Relaxed structures: F-43m GaN(110) on Fddd Sc2Se3(001)

6 cells of GaN(110) on 2 of Sc2Se3(001), with [1-1-1] along [100]; the film is strained by −1.3% and −1.6% in the plane and +0.9% along its normal. The learned potential PET-MAD placed the film on the substrate, for up to three pairs of terminations. DFT then relaxed up to 6 Å on each side of the interface, with the rest of the substrate held and the rest of the film rigid, and the same atoms of each slab alone.

The interface (72 Ga, 72 N, 32 Sc and 48 Se atoms), relaxed in r2SCAN+rVV10:
224
Lattice="-4.448 6.2713 0 -8.8421 -6.2713 0 0 0 56" pbc="T T F"
Se -8.993 -1.657 7.569
Se -2.348 -1.657 7.569
Se -10.946 1.654 7.572
Se -4.301 1.654 7.572
Sc -4.424 -3.13 7.943
Sc -2.227 3.141 7.943
Sc -7.746 -3.133 9.428
Sc -9.968 0.005 9.438
Sc -3.323 0.005 9.438
Sc -5.549 3.138 9.428
Se -12.201 -1.516 9.58
Se -5.556 -1.516 9.58
Se -7.738 1.521 9.578
Se -1.093 1.521 9.578
Se -6.617 -4.666 11.388
Se -8.868 -1.605 11.387
Se -4.42 1.606 11.388
Se -6.671 4.666 11.387
Sc -4.422 -3.135 11.48
Sc -2.225 3.136 11.48
Sc -7.744 -3.136 13.336
Sc -5.547 3.136 13.336
Se -9.957 -4.668 13.36
Se -5.53 -1.603 13.36
Se -7.76 1.603 13.36
Se -3.333 4.668 13.36
Se -6.643 -4.688 15.246
Se -8.845 -1.583 15.246
Sc -6.645 0 15.219
Sc 0 0 15.219
Se -4.446 1.583 15.246
Se -6.648 4.688 15.246
Sc -4.421 -3.136 15.273
Sc -2.224 3.136 15.273
Se -9.921 -4.718 17.133
Se -5.566 -1.554 17.133
Se -7.724 1.554 17.133
Se -3.369 4.718 17.133
Sc -7.744 -3.136 17.156
Sc -5.547 3.136 17.156
Se -6.664 -4.689 19.11
Se -8.823 -1.582 19.11
Sc -6.645 0 19.087
Sc 0 0 19.087
Se -4.467 1.582 19.11
Se -6.626 4.689 19.11
Sc -7.744 -3.136 21.024
Se -5.544 -1.552 20.997
Sc -9.968 0 20.97
Sc -3.323 0 20.97
Se -7.746 1.552 20.997
Se -1.101 1.552 20.997
Sc -5.547 3.136 21.024
Se -3.347 4.719 20.997
Se -8.858 -1.532 22.884
Se -2.213 -1.532 22.884
Sc -6.645 0 22.907
Sc 0 0 22.907
Se -11.077 1.532 22.884
Se -4.432 1.532 22.884
Se -12.182 -1.455 24.817
Sc -9.966 0.047 24.843
Sc -3.328 -0.034 24.818
Se -1.123 1.5 24.78
Se -5.508 -1.617 24.862
Se -7.777 1.586 24.882
Sc -11.044 -3.144 26.506
Se -8.843 -1.664 26.611
Se -4.472 1.657 26.557
Sc -6.61 -0.029 26.691
Sc -8.835 -6.182 26.775
Sc -4.427 -3.079 26.883
Se -2.263 -1.431 26.902
Se -11.036 1.471 26.938
Se -3.536 4.431 28.326
Se -8.041 1.202 28.477
Se -9.864 -4.418 28.564
Sc -3.281 0.43 28.569
Se -5.369 -1.259 28.692
Sc -10.054 -0.504 28.663
N -10.338 -1.314 30.652
N -3.13 0.521 30.679
Ga -9.293 -2.947 30.777
N -7.519 -2.445 30.776
N -5.91 1.732 30.828
Ga -3.371 4.511 30.812
Ga -5.005 0.126 30.912
Ga -7.741 1.426 30.897
N -8.945 2.832 30.909
N -4.545 5.941 30.865
Ga -6.281 -3.766 31.023
Ga -1.84 -0.794 31.075
N -9.73 -4.017 32.333
Ga -10.021 -0.332 32.33
Ga -2.721 1.698 32.291
N -3.739 3.316 32.308
Ga -8.569 -5.561 32.392
Ga -7.164 -1.42 32.367
N -8.191 0.193 32.368
N -11.169 1.21 32.388
Ga -5.588 2.751 32.373
Ga -4.151 -2.454 32.461
N -5.301 -0.923 32.461
N -6.74 4.306 32.466
N -10.412 -1.382 33.943
N -3.053 0.692 33.948
Ga -6.36 -4.028 34.021
Ga -9.341 -2.985 33.964
N -7.489 -2.463 33.996
Ga -1.927 -0.879 34.041
Ga -4.913 0.16 34.014
Ga -7.84 1.206 33.998
N -5.987 1.751 34.012
Ga -3.418 4.349 33.959
N -4.53 5.929 34.01
N -8.96 2.769 34.055
Ga -8.572 -5.59 35.602
N -9.686 -4.01 35.579
Ga -4.153 -2.455 35.614
Ga -7.115 -1.422 35.586
N -5.262 -0.88 35.604
Ga -10.061 -0.376 35.577
N -8.211 0.162 35.591
N -11.17 1.202 35.603
Ga -2.694 1.724 35.572
Ga -5.638 2.775 35.599
N -3.784 3.316 35.57
N -6.751 4.352 35.611
Ga -6.363 -4.026 37.193
Ga -9.319 -2.981 37.193
N -7.468 -2.443 37.193
N -10.424 -1.398 37.193
Ga -1.942 -0.89 37.193
Ga -4.898 0.155 37.193
N -3.047 0.692 37.193
Ga -7.855 1.2 37.193
N -6.003 1.737 37.193
N -8.959 2.783 37.193
Ga -3.434 4.336 37.193
N -4.538 5.918 37.193
Ga -8.573 -5.594 38.797
N -9.678 -4.011 38.797
Ga -4.152 -2.458 38.797
Ga -7.109 -1.413 38.797
N -5.257 -0.876 38.797
Ga -10.065 -0.367 38.797
N -8.214 0.17 38.797
N -11.17 1.215 38.797
Ga -2.688 1.723 38.797
Ga -5.644 2.768 38.797
N -3.792 3.305 38.797
N -6.749 4.351 38.797
Ga -6.363 -4.026 40.402
Ga -9.319 -2.981 40.402
N -7.468 -2.443 40.402
N -10.424 -1.398 40.402
Ga -1.942 -0.89 40.402
Ga -4.898 0.155 40.402
N -3.047 0.692 40.402
Ga -7.855 1.2 40.402
N -6.003 1.737 40.402
N -8.959 2.783 40.402
Ga -3.434 4.336 40.402
N -4.538 5.918 40.402
Ga -8.573 -5.594 42.006
N -9.678 -4.011 42.006
Ga -4.152 -2.458 42.006
Ga -7.109 -1.413 42.006
N -5.257 -0.876 42.006
Ga -10.065 -0.367 42.006
N -8.214 0.17 42.006
N -11.17 1.215 42.006
Ga -2.688 1.723 42.006
Ga -5.644 2.768 42.006
N -3.792 3.305 42.006
N -6.749 4.351 42.006
Ga -6.363 -4.026 43.611
Ga -9.319 -2.981 43.611
N -7.468 -2.443 43.611
N -10.424 -1.398 43.611
Ga -1.942 -0.89 43.611
Ga -4.898 0.155 43.611
N -3.047 0.692 43.611
Ga -7.855 1.2 43.611
N -6.003 1.737 43.611
N -8.959 2.783 43.611
Ga -3.434 4.336 43.611
N -4.538 5.918 43.611
Ga -8.569 -5.585 45.191
N -9.674 -4.003 45.218
Ga -4.148 -2.449 45.191
Ga -7.105 -1.404 45.191
N -5.253 -0.867 45.218
Ga -10.061 -0.359 45.191
N -8.21 0.178 45.218
N -11.166 1.223 45.218
Ga -2.683 1.732 45.191
Ga -5.64 2.777 45.191
N -3.788 3.314 45.218
N -6.745 4.359 45.218
N -7.468 -2.449 46.811
N -10.424 -1.404 46.811
N -3.047 0.686 46.811
N -6.003 1.732 46.811
N -8.96 2.777 46.811
N -4.538 5.913 46.811
Ga -6.356 -4.013 46.852
Ga -9.313 -2.968 46.852
Ga -1.935 -0.877 46.852
Ga -4.892 0.168 46.852
Ga -7.848 1.213 46.852
Ga -3.427 4.349 46.852
Ga -8.499 -5.393 48.209
Ga -4.078 -2.258 48.209
Ga -7.034 -1.212 48.209
Ga -9.99 -0.167 48.209
Ga -2.613 1.923 48.209
Ga -5.569 2.969 48.209
N -9.672 -4.006 48.447
N -5.251 -0.871 48.447
N -8.207 0.175 48.447
N -11.163 1.22 48.447
N -3.786 3.31 48.447
N -6.742 4.356 48.447

The strained slab of F-43m GaN(110) alone (72 Ga and 72 N atoms), relaxed in r2SCAN+rVV10:
144
Lattice="-4.448 6.2713 0 -8.8421 -6.2713 0 0 0 30.72" pbc="T T F"
N -7.469 -2.44 6.512
N -10.425 -1.395 6.512
N -3.048 0.695 6.512
N -6.005 1.741 6.512
N -8.961 2.786 6.512
N -4.54 5.921 6.512
Ga -6.297 -3.829 6.744
Ga -9.254 -2.784 6.744
Ga -1.876 -0.694 6.744
Ga -4.833 0.352 6.744
Ga -7.789 1.397 6.744
Ga -3.368 4.532 6.744
Ga -8.574 -5.587 8.108
N -9.685 -4.023 8.147
Ga -4.153 -2.451 8.108
Ga -7.109 -1.406 8.108
N -5.264 -0.888 8.147
Ga -10.066 -0.361 8.108
N -8.221 0.157 8.147
N -11.177 1.203 8.147
Ga -2.688 1.73 8.108
Ga -5.645 2.775 8.108
N -3.8 3.293 8.147
N -6.756 4.339 8.147
N -7.47 -2.441 9.747
N -10.427 -1.396 9.747
N -3.05 0.695 9.747
N -6.006 1.74 9.747
N -8.962 2.785 9.747
N -4.541 5.921 9.747
Ga -6.365 -4.023 9.766
Ga -9.322 -2.978 9.766
Ga -1.944 -0.887 9.766
Ga -4.901 0.158 9.766
Ga -7.857 1.203 9.766
Ga -3.436 4.339 9.766
Ga -8.579 -5.597 11.347
Ga -4.158 -2.462 11.347
Ga -7.114 -1.416 11.347
Ga -10.071 -0.371 11.347
Ga -2.693 1.719 11.347
Ga -5.65 2.764 11.347
N -9.684 -4.016 11.354
N -5.263 -0.88 11.354
N -8.219 0.165 11.354
N -11.176 1.21 11.354
N -3.798 3.301 11.354
N -6.755 4.346 11.354
Ga -6.369 -4.028 12.951
Ga -9.325 -2.982 12.951
N -7.473 -2.445 12.951
N -10.43 -1.4 12.951
Ga -1.947 -0.892 12.951
Ga -4.904 0.153 12.951
N -3.052 0.69 12.951
Ga -7.86 1.198 12.951
N -6.009 1.736 12.951
N -8.965 2.781 12.951
Ga -3.439 4.334 12.951
N -4.544 5.916 12.951
Ga -8.579 -5.596 14.555
N -9.684 -4.013 14.555
Ga -4.158 -2.46 14.555
Ga -7.114 -1.415 14.555
N -5.263 -0.878 14.555
Ga -10.071 -0.369 14.555
N -8.219 0.168 14.555
N -11.176 1.213 14.555
Ga -2.693 1.721 14.555
Ga -5.65 2.766 14.555
N -3.798 3.303 14.555
N -6.755 4.349 14.555
Ga -6.369 -4.028 16.16
Ga -9.325 -2.982 16.16
N -7.473 -2.445 16.16
N -10.43 -1.4 16.16
Ga -1.947 -0.892 16.16
Ga -4.904 0.153 16.16
N -3.052 0.69 16.16
Ga -7.86 1.198 16.16
N -6.009 1.736 16.16
N -8.965 2.781 16.16
Ga -3.439 4.334 16.16
N -4.544 5.916 16.16
Ga -8.579 -5.596 17.764
N -9.684 -4.013 17.764
Ga -4.158 -2.46 17.764
Ga -7.114 -1.415 17.764
N -5.263 -0.878 17.764
Ga -10.071 -0.369 17.764
N -8.219 0.168 17.764
N -11.176 1.213 17.764
Ga -2.693 1.721 17.764
Ga -5.65 2.766 17.764
N -3.798 3.303 17.764
N -6.755 4.349 17.764
Ga -6.369 -4.028 19.368
Ga -9.325 -2.982 19.368
N -7.473 -2.445 19.368
N -10.43 -1.4 19.368
Ga -1.947 -0.892 19.368
Ga -4.904 0.153 19.368
N -3.052 0.69 19.368
Ga -7.86 1.198 19.368
N -6.009 1.736 19.368
N -8.965 2.781 19.368
Ga -3.439 4.334 19.368
N -4.544 5.916 19.368
Ga -8.575 -5.587 20.948
Ga -4.154 -2.451 20.948
Ga -7.11 -1.406 20.948
Ga -10.067 -0.361 20.948
Ga -2.689 1.73 20.948
Ga -5.646 2.775 20.948
N -9.68 -4.005 20.976
N -5.259 -0.869 20.976
N -8.215 0.176 20.976
N -11.172 1.221 20.976
N -3.794 3.312 20.976
N -6.75 4.357 20.976
Ga -6.362 -4.015 22.61
Ga -9.318 -2.97 22.61
N -7.473 -2.451 22.569
N -10.43 -1.406 22.569
Ga -1.941 -0.879 22.61
Ga -4.897 0.166 22.61
N -3.053 0.684 22.569
Ga -7.854 1.211 22.61
N -6.009 1.73 22.569
N -8.965 2.775 22.569
Ga -3.433 4.347 22.61
N -4.544 5.911 22.569
Ga -8.505 -5.395 23.967
Ga -4.083 -2.26 23.967
Ga -7.04 -1.214 23.967
Ga -9.996 -0.169 23.967
Ga -2.619 1.921 23.967
Ga -5.575 2.967 23.967
N -9.677 -4.008 24.204
N -5.256 -0.873 24.204
N -8.213 0.173 24.204
N -11.169 1.218 24.204
N -3.792 3.308 24.204
N -6.748 4.354 24.204
